Relaxed point defects in Sn2NaCu3O6 (C2/m)

Each is one defect in a periodic cell, named by the atoms that it adds and removes. Nearby atoms may have rearranged, and its site needn't be the most stable one. Unless it was free, the lattice is the bulk crystal's, which may come from another functional.

Na in place of one O atom (Cu15Na6O29Sn10, charge +3), loosely relaxed in r2SCAN:
60
Lattice="7.4976 0 -5.8649 0 9.7084 0 6.4886 4.8542 5.7817" pbc="T T T"
Na 7.517 4.856 -5.418
O 6.474 3.02 -4.814
O 6.474 6.69 -4.809
O 6.799 9.709 -4.749
Cu 6.566 3.051 -3.009
Cu 9.464 4.849 -2.991
Cu 3.819 4.852 -2.959
Cu 6.554 6.661 -3.004
Cu 9.333 7.883 -3.034
Cu 9.305 11.564 -3.035
Cu 6.442 9.711 -2.915
Cu 10.848 9.755 -2.779
O 6.68 3.2 -1.205
O 9.21 4.853 -1.188
O 6.679 6.509 -1.203
O 12.214 6.667 -1.208
O 9.416 7.938 -1.197
O 11.943 9.707 -1.217
O 9.415 11.484 -1.199
O 12.211 12.746 -1.205
O 3.841 1.771 -1.147
O 3.568 4.854 -1.136
O 3.837 7.937 -1.143
O 6.214 9.707 -1.009
Sn 5.659 7.905 -0.204
Na 2.739 9.708 -0.211
Sn 5.663 11.511 -0.208
Sn 2.793 3.243 -0.08
Sn 8.458 3.267 -0.112
Na 11.238 4.853 -0.086
Sn 8.461 6.444 -0.116
Sn 2.791 6.464 -0.077
Sn 11.203 8.092 -0.095
Sn 11.202 11.325 -0.089
Na 8.398 9.709 -0.002
Na 5.606 4.852 0.059
O 1.786 1.791 1.004
O 4.566 2.994 1.023
O 7.72 4.857 0.99
O 4.569 6.701 1.021
O 10.188 6.65 0.978
O 1.789 7.921 1.005
O 7.352 7.873 0.979
O 10.497 9.709 0.994
O 7.352 11.546 0.981
O 10.185 12.767 0.981
O 2.156 4.852 1.057
Cu 4.628 2.946 2.843
Cu 7.476 4.854 2.811
Cu 10.255 6.638 2.8
Cu 4.64 6.738 2.84
Cu 7.601 7.519 2.787
Cu 7.598 11.892 2.793
Cu 10.248 12.769 2.804
Na 6.341 9.703 3.472
O 7.173 4.851 4.625
O 7.508 7.912 4.617
O 7.503 11.497 4.623
Sn 6.474 6.447 5.74
Sn 6.474 12.968 5.743

Na in place of one O atom (Cu15Na6O29Sn10, charge -1), loosely relaxed in r2SCAN:
60
Lattice="7.4976 0 -5.8649 0 9.7084 0 6.4886 4.8542 5.7817" pbc="T T T"
Sn 7.529 1.604 -5.834
Na 7.499 4.848 -5.815
Sn 7.516 8.095 -5.825
O 6.507 3.057 -4.75
O 6.479 6.652 -4.749
O 6.856 9.724 -4.695
Cu 9.254 2 -2.963
Cu 3.848 7.533 -2.995
Cu 3.987 2.068 -2.898
Cu 6.544 2.932 -2.883
Cu 9.396 4.845 -2.928
Cu 6.563 6.733 -2.897
Cu 9.232 7.628 -2.929
Cu 6.579 9.848 -2.862
Na 2.864 9.657 -1.61
O 11.985 9.748 -1.292
O 3.434 4.806 -1.197
O 3.827 7.717 -1.176
O 9.445 11.539 -1.171
O 9.174 4.878 -1.089
O 12.251 6.596 -1.134
O 6.668 6.75 -1.057
O 9.461 7.884 -1.142
O 6.289 9.79 -1.064
O 12.239 12.854 -1.133
O 3.893 1.819 -1.05
O 6.628 2.981 -1.034
Na 5.614 4.868 -0.263
Sn 11.258 8.115 -0.142
Na 8.408 9.711 -0.146
Sn 11.234 11.33 -0.146
Sn 2.835 3.232 -0.009
Sn 8.421 3.249 -0.037
Sn 2.805 6.395 -0.003
Sn 8.437 6.493 0.025
Na 11.23 4.871 0.06
Sn 5.559 8.135 0.164
Sn 5.617 11.274 0.321
O 10.511 9.712 0.936
O 7.653 4.862 1.049
O 10.242 12.753 0.993
O 1.817 1.764 1.085
O 4.577 3.322 1.051
O 2.015 4.801 1.092
O 4.522 6.379 1.098
O 10.273 6.705 1.057
O 1.778 7.854 1.112
O 7.547 7.955 1.109
O 7.603 11.491 1.085
Na 3.032 9.623 1.524
Cu 6.99 4.871 2.787
Cu 10.188 9.672 2.761
Cu 5.217 10.375 2.814
Cu 4.659 3.337 2.891
Cu 4.626 6.318 2.913
Cu 7.558 7.92 2.913
Cu 7.558 11.458 2.908
O 7.166 4.847 4.663
O 7.521 7.897 4.733
O 7.494 11.482 4.737

Na in place of one Sn atom (Cu15Na6O30Sn9, charge -2, atomic moments summing to 1.1 μB), relaxed in r2SCAN:
60
Lattice="7.4976 0 -5.8649 0 9.7084 0 6.4886 4.8542 5.7817" pbc="T T T"
O 6.494 6.567 -4.79
O 6.344 3.225 -4.703
O 6.696 9.509 -4.699
Cu 9.403 4.884 -2.958
Cu 6.549 6.663 -2.96
Cu 9.361 7.835 -2.953
Cu 9.521 11.619 -2.951
Cu 3.751 1.83 -2.932
Cu 6.426 3.124 -2.934
Cu 3.75 4.864 -2.932
Cu 3.751 7.93 -2.933
Cu 6.5 9.529 -2.929
O 11.996 6.677 -1.227
O 11.857 9.73 -1.175
O 12.185 12.721 -1.167
O 3.874 1.785 -1.115
O 6.634 3.059 -1.114
O 3.617 4.88 -1.096
O 9.124 4.861 -1.141
O 6.604 6.639 -1.12
O 3.82 7.939 -1.105
O 9.346 7.951 -1.122
O 6.328 9.698 -1.101
O 9.415 11.512 -1.125
Sn 8.407 3.245 -0.056
Na 11.276 4.895 -0.075
Sn 8.389 6.475 -0.053
Sn 11.203 8.082 -0.06
Na 8.386 9.717 -0.072
Na 0.004 1.609 -0.002
Sn 2.79 3.23 -0.023
Na 0.002 4.758 0
Na 5.607 4.863 -0.011
Sn 2.792 6.459 -0.045
Sn 0.002 8.108 0.001
Sn 5.584 8.098 -0.026
Na 2.714 9.754 -0.009
Sn 5.601 11.331 -0.026
Sn 11.2 11.312 -0.038
O 4.646 3.101 1.039
O 7.663 4.844 1.019
O 10.118 6.64 1.033
O 4.576 6.659 1.043
O 7.357 7.916 1.031
O 10.375 9.733 1.014
O 7.388 11.494 1.038
O 10.172 12.792 1.021
O 1.996 1.826 1.144
O 2.134 4.881 1.093
O 1.809 7.873 1.084
O 4.866 9.716 1.059
Cu 7.496 4.676 2.847
Cu 4.636 2.981 2.87
Cu 4.469 6.769 2.868
Cu 7.564 7.988 2.852
Cu 4.584 9.734 2.875
Cu 7.442 11.519 2.879
O 7.293 4.653 4.617
O 7.649 8.08 4.622
O 7.498 11.421 4.709

Cu in place of one O atom (Cu16Na5O29Sn10, charge +1), loosely relaxed in r2SCAN:
60
Lattice="7.4976 0 -5.8649 0 9.7084 0 6.4886 4.8542 5.7817" pbc="T T T"
Sn 7.498 1.599 -5.852
Na 7.475 4.842 -5.812
O 6.468 6.672 -4.779
O 6.769 9.691 -4.756
O 6.462 3.01 -4.739
Cu 6.661 6.94 -2.983
Cu 9.338 7.831 -2.956
Cu 9.38 11.5 -2.952
Cu 6.587 2.739 -2.93
Cu 9.313 4.929 -2.901
Cu 3.791 7.847 -2.912
Cu 6.467 9.725 -2.909
Cu 3.784 1.876 -2.833
Na 5.613 4.873 -1.4
O 12.219 12.675 -1.259
O 6.69 6.773 -1.155
O 6.652 2.94 -1.1
O 3.372 4.863 -1.149
O 9.076 4.851 -1.077
O 12.209 6.636 -1.147
O 9.43 7.848 -1.119
O 3.842 7.867 -1.071
O 11.918 9.669 -1.107
O 6.219 9.751 -1.059
O 9.431 11.501 -1.135
O 3.868 1.896 -0.982
Na 8.368 9.68 -0.188
Na 11.191 4.827 -0.101
Na 2.802 9.711 -0.068
Sn 11.184 11.309 -0.06
Sn 8.394 3.206 -0.022
Sn 2.766 6.474 0.002
Sn 8.375 6.459 0.02
Sn 5.603 8.084 -0.001
Sn 11.171 8.061 -0.021
Sn 2.785 3.277 0.087
Sn 5.591 11.352 0.182
O 7.477 4.815 1.007
O 4.632 6.441 1.028
O 10.4 9.694 1.014
O 10.177 12.778 1.039
O 1.788 1.762 1.098
O 2.034 4.896 1.142
O 10.146 6.621 1.105
O 1.773 7.929 1.074
O 7.361 7.909 1.092
O 4.807 9.617 1.131
O 7.483 11.408 1.072
Cu 5.192 4.46 1.356
Cu 4.765 12.309 2.697
Cu 7.288 4.843 2.841
Cu 9.859 9.686 2.776
Cu 4.649 6.566 2.885
Cu 7.491 7.93 2.921
Cu 4.603 9.663 2.939
Cu 7.494 11.456 2.889
O 7.197 4.849 4.675
O 7.492 11.485 4.711
O 7.525 7.916 4.755
Sn 6.463 12.945 5.75

Cu in place of one O atom (Cu16Na5O29Sn10, charge -1), loosely relaxed in r2SCAN:
60
Lattice="7.4976 0 -5.8649 0 9.7084 0 6.4886 4.8542 5.7817" pbc="T T T"
Sn 7.5 1.612 -5.85
O 6.474 6.653 -4.794
O 6.467 3.038 -4.733
O 6.702 9.706 -4.748
Cu 6.642 6.801 -2.981
Cu 3.813 7.819 -2.956
Cu 9.344 7.908 -2.962
Cu 9.317 11.39 -2.981
Cu 6.578 2.806 -2.905
Cu 9.206 5.063 -2.934
Cu 6.463 9.746 -2.884
Cu 3.887 1.846 -2.81
O 12.245 12.67 -1.269
O 3.274 4.965 -1.217
O 9.468 11.495 -1.178
O 6.674 2.933 -1.072
O 9.121 4.86 -1.108
O 6.692 6.699 -1.15
O 12.206 6.664 -1.147
O 9.437 7.836 -1.114
O 3.852 7.872 -1.111
O 11.901 9.646 -1.137
O 3.953 1.865 -0.974
Na 5.512 4.815 -1.016
O 6.271 9.73 -1.024
Na 11.205 4.833 -0.174
Na 2.809 9.75 -0.187
Na 8.406 9.66 -0.215
Sn 8.431 3.199 -0.052
Sn 11.204 11.309 -0.1
Sn 13.952 12.977 -0.089
Sn 8.398 6.434 0.032
Sn 2.727 6.519 -0.005
Sn 5.61 8.051 -0.028
Sn 11.178 8.066 -0.001
Sn 2.841 3.322 0.204
Sn 5.625 11.335 0.331
O 7.601 4.8 1.007
O 4.595 6.466 1.029
O 10.426 9.715 0.991
O 7.695 11.352 1.03
O 10.249 12.802 0.985
O 1.731 1.658 1.081
O 1.78 5.116 1.121
O 10.177 6.624 1.117
O 7.379 7.882 1.092
O 1.769 8.042 1.061
O 4.749 9.481 1.104
Cu 4.695 4.418 1.645
Cu 7.09 4.767 2.783
Cu 9.91 9.838 2.751
Cu 5.127 12.132 2.762
Cu 4.655 6.63 2.88
Cu 7.505 7.902 2.931
Cu 4.559 9.545 2.908
Cu 7.65 11.489 2.854
O 7.107 4.861 4.638
O 7.484 11.588 4.675
O 7.562 7.901 4.765
Na 6.463 9.713 5.665

Cu in place of one O atom (Cu16Na5O29Sn10, charge -3), loosely relaxed in r2SCAN:
60
Lattice="7.4976 0 -5.8649 0 9.7084 0 6.4886 4.8542 5.7817" pbc="T T T"
O 6.732 9.712 -4.898
O 6.508 3.028 -4.735
O 6.509 6.686 -4.723
Cu 6.551 9.69 -3.056
Cu 9.173 4.866 -3.021
Cu 9.362 7.929 -3.004
Cu 9.35 11.5 -3.004
Cu 6.629 2.972 -2.911
Cu 6.638 6.75 -2.899
O 6.324 9.677 -1.266
O 9.105 4.862 -1.192
O 12.235 6.742 -1.243
O 9.466 7.889 -1.16
O 9.479 11.545 -1.164
O 12.237 12.676 -1.231
O 3.766 1.78 -1.124
O 6.64 3.04 -1.082
O 3.459 4.849 -1.147
O 6.632 6.662 -1.068
O 3.771 7.933 -1.107
O 11.939 9.722 -0.951
Na 11.236 4.857 -0.347
Na 8.38 9.714 -0.223
Sn 8.442 3.253 -0.057
Na 5.6 4.844 -0.076
Sn 8.434 6.472 -0.058
Na 13.97 9.712 -0.091
Sn 2.795 3.246 -0.019
Sn 2.799 6.455 -0.008
Sn 11.21 8.086 -0.007
Sn 11.21 11.342 0.014
Sn 5.579 8.106 0.086
Na 2.829 9.708 0.064
Sn 5.592 11.298 0.061
O 1.72 1.794 1.025
O 4.509 3.24 1.032
O 1.959 4.844 1.045
O 7.709 4.863 1.029
O 4.517 6.445 1.033
O 10.251 6.547 0.99
O 1.722 7.914 1.026
O 7.595 7.941 1.025
O 10.347 9.709 1.044
O 7.618 11.493 1.022
O 10.254 12.888 1.003
Cu 5.462 9.726 2.001
Cu 10.21 6.573 2.835
Cu 4.678 7.56 2.758
Cu 7.459 8.06 2.841
Cu 10.028 9.693 2.826
Cu 7.477 11.352 2.837
Cu 4.673 11.948 2.767
Cu 10.217 12.862 2.85
Cu 7.624 4.857 2.856
Cu 3.516 9.732 3.12
O 7.279 4.856 4.651
O 7.497 7.966 4.675
O 7.508 11.45 4.675
Sn 6.474 6.482 5.692
Sn 6.48 12.934 5.696

Cu in place of one O atom (Cu16Na5O29Sn10, charge -2, atomic moments summing to 0.9 μB), loosely relaxed in r2SCAN:
60
Lattice="7.4976 0 -5.8649 0 9.7084 0 6.4886 4.8542 5.7817" pbc="T T T"
O 6.731 9.709 -4.915
O 6.512 3.031 -4.737
O 6.511 6.682 -4.734
Cu 6.577 9.7 -3.079
Cu 9.187 4.863 -3.018
Cu 9.34 7.925 -2.997
Cu 9.341 11.499 -2.996
Cu 6.628 2.99 -2.916
Cu 6.631 6.733 -2.912
O 6.354 9.699 -1.288
O 9.093 4.86 -1.19
O 12.233 6.758 -1.231
O 9.459 7.891 -1.154
O 9.464 11.539 -1.155
O 12.236 12.659 -1.229
O 3.778 1.768 -1.121
O 6.629 3.051 -1.087
O 3.51 4.852 -1.104
O 6.623 6.662 -1.082
O 3.776 7.941 -1.115
O 11.92 9.714 -0.956
Na 11.23 4.858 -0.347
Na 8.4 9.714 -0.201
Sn 8.429 3.25 -0.058
Sn 8.423 6.473 -0.061
Sn 2.805 3.237 -0.016
Na 5.601 4.854 -0.017
Sn 2.806 6.467 -0.009
Sn 5.597 8.14 0.01
Sn 11.203 8.092 0.014
Na 2.806 9.708 0.046
Sn 5.607 11.278 0.001
Sn 11.203 11.331 0.022
O 1.727 1.799 1.03
O 4.543 3.155 1.041
O 7.705 4.862 1.027
O 4.543 6.546 1.045
O 10.229 6.555 0.994
O 1.725 7.909 1.03
O 7.544 7.942 1.018
O 7.555 11.489 1.015
O 10.234 12.874 0.999
O 2.006 4.849 1.051
O 10.349 9.71 1.073
Cu 5.473 9.717 2.003
Cu 10.2 6.568 2.836
Cu 4.654 7.475 2.78
Cu 7.449 8.055 2.836
Cu 7.467 11.36 2.832
Cu 4.654 11.998 2.784
Cu 10.213 12.856 2.842
Cu 7.616 4.862 2.854
Cu 10.075 9.7 2.863
Cu 3.514 9.724 3.11
O 7.271 4.856 4.646
O 7.514 7.964 4.668
O 7.521 11.452 4.669
Sn 6.477 6.486 5.693
Sn 6.482 12.931 5.693
Na 6.48 9.711 5.772

Cu in place of one Sn atom (Cu16Na5O30Sn9, charge -3), loosely relaxed in r2SCAN:
60
Lattice="7.4976 0 -5.8649 0 9.7084 0 6.4886 4.8542 5.7817" pbc="T T T"
Cu 7.498 1.616 -5.855
Sn 7.497 8.157 -5.859
O 6.504 6.605 -4.795
O 6.437 3.13 -4.741
O 6.734 9.62 -4.722
Cu 6.508 3.06 -2.952
Cu 9.38 4.87 -2.955
Cu 6.561 6.677 -2.963
Cu 9.363 7.87 -2.954
Cu 9.432 11.564 -2.956
Cu 3.753 1.817 -2.933
Cu 3.756 7.904 -2.932
Cu 6.538 9.63 -2.935
O 12.123 6.655 -1.204
O 11.902 9.724 -1.172
O 12.189 12.751 -1.162
O 3.844 1.775 -1.11
O 6.633 3.065 -1.115
O 3.557 4.86 -1.097
O 9.138 4.858 -1.129
O 6.613 6.637 -1.124
O 3.81 7.932 -1.103
O 9.386 7.947 -1.116
O 6.334 9.706 -1.098
O 9.416 11.49 -1.113
Na 11.28 4.898 -0.075
Sn 11.256 8.057 -0.069
Sn 11.214 11.31 -0.056
Sn 2.735 3.207 -0.017
Sn 8.407 3.239 -0.05
Na 0.002 4.771 -0.002
Na 5.594 4.851 -0.045
Sn 2.785 6.459 -0.026
Sn 8.403 6.482 -0.049
Sn 5.583 8.09 -0.032
Na 8.399 9.708 -0.04
Na 2.709 9.757 -0.011
Sn 5.587 11.34 -0.031
O 4.598 3.094 1.034
O 7.657 4.854 1.021
O 4.581 6.634 1.032
O 10.15 6.629 1.025
O 7.36 7.922 1.028
O 4.852 9.71 1.043
O 10.436 9.708 1.014
O 7.376 11.495 1.046
O 10.183 12.784 1.02
O 1.854 1.805 1.118
O 2.087 4.878 1.088
O 1.807 7.902 1.078
Cu 10.235 9.695 2.848
Cu 4.632 3.019 2.871
Cu 7.445 4.776 2.858
Cu 4.564 6.712 2.871
Cu 7.496 7.938 2.865
Cu 4.611 9.718 2.87
Cu 7.433 11.532 2.886
O 7.249 4.766 4.645
O 7.558 7.989 4.653
O 7.49 11.469 4.719

Cu in place of one Sn atom (Cu16Na5O30Sn9, charge -1), loosely relaxed in r2SCAN:
60
Lattice="7.4976 0 -5.8649 0 9.7084 0 6.4886 4.8542 5.7817" pbc="T T T"
Sn 7.499 8.169 -5.858
O 6.505 3.053 -4.769
O 6.491 6.654 -4.79
O 6.767 9.697 -4.743
Cu 6.558 2.996 -2.972
Cu 9.35 4.86 -2.96
Cu 6.559 6.708 -2.961
Cu 9.381 7.867 -2.953
Cu 6.567 9.686 -2.951
Cu 9.338 11.547 -2.986
Cu 3.754 1.822 -2.933
Cu 3.766 4.841 -2.93
Cu 3.748 7.872 -2.931
O 12.223 6.64 -1.168
O 11.912 9.714 -1.166
O 12.197 12.762 -1.163
O 3.829 1.782 -1.11
O 6.625 3.057 -1.132
O 3.515 4.847 -1.104
O 9.126 4.853 -1.132
O 6.624 6.648 -1.126
O 3.82 7.916 -1.102
O 9.435 7.916 -1.122
O 6.333 9.706 -1.113
O 9.413 11.5 -1.143
Sn 8.399 3.236 -0.052
Na 11.259 4.883 -0.062
Cu 13.981 6.473 -0.086
Sn 11.265 8.055 -0.063
Sn 11.203 11.318 -0.069
Sn 2.727 3.204 -0.023
Na 5.581 4.846 -0.032
Sn 2.786 6.466 -0.016
Sn 8.403 6.475 -0.045
Sn 5.593 8.092 -0.031
Na 2.73 9.743 -0.019
Na 8.417 9.702 -0.042
Sn 5.586 11.329 -0.036
O 4.556 3.062 1.041
O 7.664 4.852 1.04
O 10.165 6.635 1.025
O 7.367 7.912 1.045
O 10.488 9.695 1.024
O 7.366 11.506 1.043
O 10.168 12.765 1.021
O 1.765 1.788 1.079
O 2.079 4.865 1.083
O 4.578 6.647 1.056
O 1.797 7.912 1.084
O 4.861 9.709 1.051
Cu 4.623 3.014 2.873
Cu 7.42 4.846 2.881
Cu 4.646 6.703 2.899
Cu 7.436 7.856 2.882
Cu 4.633 9.708 2.877
Cu 7.429 11.574 2.877
O 7.205 4.869 4.676
O 7.504 7.935 4.675
O 7.5 11.522 4.705
Na 6.494 9.663 5.775

Cu in place of one Sn atom (Cu16Na5O30Sn9, charge -2, atomic moments summing to 1 μB), loosely relaxed in r2SCAN:
60
Lattice="7.4976 0 -5.8649 0 9.7084 0 6.4886 4.8542 5.7817" pbc="T T T"
Sn 7.498 8.162 -5.858
O 6.496 2.99 -4.819
O 6.508 6.641 -4.782
O 6.751 9.694 -4.764
Cu 6.585 2.945 -3.007
Cu 9.361 4.882 -2.96
Cu 6.577 6.713 -2.955
Cu 6.554 9.701 -2.959
Cu 3.751 1.824 -2.935
Cu 3.748 4.819 -2.93
Cu 3.76 7.916 -2.934
Cu 9.339 7.866 -2.944
Cu 9.475 11.569 -2.912
O 12.037 6.632 -1.252
O 6.652 3.045 -1.158
O 11.916 9.723 -1.165
O 12.202 12.75 -1.162
O 3.845 1.786 -1.113
O 3.504 4.844 -1.108
O 9.113 4.865 -1.131
O 6.615 6.659 -1.119
O 3.807 7.943 -1.107
O 9.369 7.954 -1.103
O 6.342 9.71 -1.115
O 9.42 11.487 -1.081
Na 5.589 4.852 -0.09
Na 11.25 4.89 -0.093
Cu 13.97 6.414 -0.091
Sn 11.25 8.05 -0.09
Sn 2.745 3.198 0.006
Sn 8.401 3.254 -0.046
Na 0.003 4.771 -0.002
Sn 2.775 6.467 -0.037
Sn 8.39 6.482 -0.034
Sn 5.587 8.104 -0.032
Na 8.406 9.706 0.004
Na 2.732 9.753 0.008
Sn 5.595 11.344 -0.049
Sn 11.22 11.309 -0.046
O 4.626 3.108 1.024
O 7.649 4.857 1.045
O 4.573 6.632 1.002
O 10.147 6.64 1.025
O 4.879 9.723 1.047
O 10.493 9.687 1.03
O 7.374 11.513 1.037
O 10.184 12.787 1.021
O 2.079 4.879 1.079
O 1.792 7.906 1.082
O 7.346 7.906 1.069
O 1.958 1.785 1.172
Cu 4.512 6.705 2.832
Cu 4.655 3.012 2.864
Cu 7.417 4.873 2.889
Cu 7.439 7.832 2.915
Cu 4.635 9.736 2.875
Cu 7.409 11.566 2.872
O 7.209 4.869 4.698
O 7.515 7.878 4.722
O 7.487 11.512 4.699

Sn in place of one O atom (Cu15Na5O29Sn11, charge +2), loosely relaxed in r2SCAN:
60
Lattice="7.4976 0 -5.8649 0 9.7084 0 6.4886 4.8542 5.7817" pbc="T T T"
Sn 7.518 8.052 -5.841
O 6.469 3.005 -4.9
O 6.503 6.544 -4.834
O 6.95 9.685 -4.715
Cu 6.594 3.018 -3.071
Cu 9.182 4.82 -3.077
Cu 6.593 6.576 -3.016
Cu 9.346 7.874 -3.017
Cu 9.412 11.46 -3.025
Cu 6.83 9.699 -2.887
Cu 11.228 4.785 -1.827
O 3.754 1.708 -1.244
O 6.654 3.028 -1.249
O 3.501 4.818 -1.175
O 9.194 4.814 -1.209
O 12.183 6.524 -1.228
O 6.638 6.625 -1.2
O 9.405 7.896 -1.2
O 11.889 9.699 -1.241
O 9.45 11.465 -1.198
O 3.813 7.854 -1.126
O 6.343 9.684 -1.127
O 12.113 12.884 -0.987
Na 5.614 4.833 -0.29
Sn 11.181 8.051 -0.155
Sn 5.537 11.312 -0.156
Sn 2.832 3.171 -0.078
Sn 8.382 3.183 -0.131
Sn 2.795 6.412 -0.054
Sn 8.384 6.443 -0.122
Sn 5.599 8.047 -0.085
Na 2.78 9.648 -0.133
Na 8.384 9.671 -0.034
Sn 11.173 11.263 -0.04
O 7.655 4.806 0.937
O 10.134 6.647 0.944
O 1.805 1.723 1.022
O 2.004 4.805 0.99
Na 11.23 4.752 0.983
O 4.61 6.549 0.979
O 1.812 7.872 1.027
O 7.36 7.858 0.995
O 4.82 9.645 0.991
O 10.469 9.63 0.976
O 7.34 11.48 0.978
O 10.058 12.609 1.054
Sn 4.772 12.542 2.647
Cu 7.338 4.784 2.761
Cu 4.717 6.634 2.791
Cu 10.107 6.742 2.759
Cu 7.456 7.796 2.814
Cu 4.58 9.726 2.797
Cu 10.217 9.656 2.793
Cu 7.382 11.582 2.802
Cu 10.114 12.519 2.867
O 7.139 4.783 4.601
O 7.532 7.84 4.639
O 7.489 11.5 4.633
Na 6.483 9.651 5.624
Sn 6.517 6.411 5.726

Sn in place of one O atom (Cu15Na5O29Sn11, charge +4), loosely relaxed in r2SCAN:
60
Lattice="7.4976 0 -5.8649 0 9.7084 0 6.4886 4.8542 5.7817" pbc="T T T"
Na 7.565 4.858 -5.698
O 6.516 3.06 -4.822
O 6.513 6.655 -4.818
O 6.802 9.712 -4.786
Cu 9.274 2.025 -3.035
Cu 6.622 3.097 -3.013
Cu 3.829 4.856 -2.975
Cu 9.4 4.859 -2.997
Cu 6.601 6.641 -3.007
Cu 9.281 7.703 -3.029
Cu 6.485 9.71 -2.957
Cu 10.288 9.727 -2.447
O 6.699 3.168 -1.198
O 3.585 4.858 -1.151
O 9.181 4.861 -1.182
O 6.689 6.562 -1.194
O 12.235 6.69 -1.209
O 9.456 7.939 -1.195
O 11.93 9.707 -1.25
O 9.456 11.484 -1.202
O 12.234 12.732 -1.206
O 3.829 1.77 -1.14
O 3.823 7.949 -1.141
O 6.255 9.713 -1.084
Sn 5.649 7.959 -0.209
Sn 5.659 11.474 -0.222
Sn 2.818 3.259 -0.076
Sn 8.45 3.27 -0.088
Na 11.241 4.856 -0.121
Sn 2.814 6.459 -0.077
Sn 8.443 6.451 -0.088
Na 2.767 9.713 -0.116
Na 5.622 4.86 0.01
Sn 11.223 8.053 -0.033
Na 8.395 9.712 0.007
Sn 11.222 11.368 -0.033
O 1.791 1.835 1.013
O 4.595 2.991 1.026
O 7.709 4.859 1.01
O 10.18 6.629 0.999
O 4.591 6.717 1.026
O 1.79 7.882 1.016
O 7.358 7.908 0.992
O 10.515 9.711 0.967
O 7.36 11.519 0.984
O 10.181 12.792 0.996
O 2.164 4.858 1.059
Sn 5.36 9.703 2.741
Cu 4.672 2.923 2.845
Cu 7.491 4.855 2.824
Cu 10.258 6.61 2.817
Cu 4.669 6.788 2.843
Cu 7.442 7.916 2.826
Cu 7.439 11.519 2.822
Cu 10.245 12.79 2.817
O 7.214 4.856 4.63
O 7.513 7.945 4.643
O 7.507 11.47 4.643
Sn 6.505 6.457 5.738
Sn 6.507 12.964 5.74

Sn in place of one O atom (Cu15Na5O29Sn11, charge -2), loosely relaxed in r2SCAN:
60
Lattice="7.4976 0 -5.8649 0 9.7084 0 6.4886 4.8542 5.7817" pbc="T T T"
Na 7.54 4.862 -5.728
O 6.85 9.71 -4.782
O 6.521 3.027 -4.718
O 6.524 6.696 -4.723
Cu 9.388 7.812 -2.971
Cu 3.805 2.037 -2.947
Cu 9.333 1.968 -2.936
Cu 6.617 2.9 -2.885
Cu 9.451 4.846 -2.911
Cu 6.636 6.82 -2.891
Cu 3.926 7.709 -2.939
Cu 6.642 9.702 -2.948
O 6.342 9.697 -1.166
O 3.881 1.947 -1.131
O 6.678 2.999 -1.059
O 9.212 4.833 -1.09
O 3.453 4.86 -1.144
O 12.252 6.638 -1.139
O 6.703 6.706 -1.06
O 3.937 7.768 -1.125
O 9.509 7.866 -1.146
O 9.499 11.545 -1.124
O 12.248 12.79 -1.144
Na 2.911 9.696 -1.048
O 12.042 9.71 -1.019
Na 5.635 4.854 -0.254
Na 8.427 9.71 -0.19
Sn 0.03 1.624 -0.008
Sn 8.453 3.228 0.005
Sn 2.844 3.276 0.023
Na 11.266 4.851 -0.021
Sn 2.851 6.457 0.015
Sn 8.484 6.458 -0.031
Sn 0.041 8.093 -0.027
Sn 11.246 8.107 -0.043
Sn 11.249 11.318 -0.046
Sn 5.673 8.116 0.176
Sn 5.634 11.286 0.17
O 7.669 4.864 1.017
O 10.297 6.613 1.026
O 1.841 8.025 1.03
O 10.438 9.711 1.023
O 10.287 12.795 1.04
O 1.803 1.755 1.075
O 4.584 3.323 1.065
O 2.051 4.862 1.125
O 4.59 6.389 1.066
O 7.67 7.911 1.073
O 7.606 11.487 1.076
Cu 2.811 9.77 1.783
Sn 5.093 9.677 2.544
Cu 7.203 4.932 2.783
Cu 10.035 9.703 2.812
Cu 4.614 3.319 2.896
Cu 4.638 6.414 2.897
Cu 7.632 8.037 2.911
Cu 7.414 11.07 2.906
O 7.174 4.875 4.62
O 7.545 7.943 4.766
O 7.549 11.471 4.751

Sn in place of one O atom (Cu15Na5O29Sn11, charge +3, atomic moments summing to 0.8 μB), loosely relaxed in r2SCAN:
60
Lattice="7.4976 0 -5.8649 0 9.7084 0 6.4886 4.8542 5.7817" pbc="T T T"
O 6.453 2.987 -4.888
O 6.478 6.591 -4.849
O 6.91 9.656 -4.756
Cu 6.547 2.987 -3.06
Cu 9.194 4.852 -3.049
Cu 6.6 6.622 -3.027
Cu 9.315 7.867 -3.018
Cu 9.387 11.469 -3.035
Cu 6.883 9.601 -2.925
Cu 11.234 4.765 -1.772
O 11.891 9.689 -1.256
O 6.647 3.008 -1.233
O 3.481 4.814 -1.162
O 9.208 4.82 -1.184
O 12.159 6.514 -1.222
O 6.655 6.612 -1.206
O 9.408 7.873 -1.199
O 6.392 9.611 -1.166
O 9.437 11.468 -1.21
O 3.826 1.817 -1.138
O 3.816 7.852 -1.137
O 12.144 12.808 -1.115
Na 5.609 4.832 -0.334
Sn 11.173 8.05 -0.153
Sn 5.635 11.22 -0.21
Sn 2.717 3.217 -0.094
Sn 8.4 3.192 -0.129
Sn 8.389 6.441 -0.098
Sn 5.599 8.014 -0.094
Na 2.788 9.668 -0.136
Sn 11.168 11.254 -0.072
Sn 2.792 6.428 -0.047
Sn 0.03 8.044 -0.007
Na 8.413 9.647 -0.03
O 7.639 4.794 0.936
O 1.787 1.737 1.007
O 2 4.825 1.014
O 4.604 6.541 0.981
O 10.109 6.701 1.014
O 1.808 7.887 1.021
O 7.347 7.86 0.993
O 10.483 9.639 0.977
O 4.855 9.669 0.968
O 7.338 11.476 0.974
O 10.082 12.612 1.037
Na 11.183 4.804 1.114
Sn 4.875 2.895 2.624
Cu 7.284 4.768 2.749
Cu 4.705 6.61 2.796
Cu 10.165 6.893 2.835
Cu 7.407 7.821 2.807
Cu 4.618 9.73 2.786
Cu 10.214 9.655 2.796
Cu 7.418 11.533 2.803
Cu 10.141 12.476 2.854
O 7.136 4.786 4.588
O 7.464 7.85 4.627
O 7.496 11.474 4.63
Sn 6.48 6.396 5.721
Na 6.45 9.664 5.681
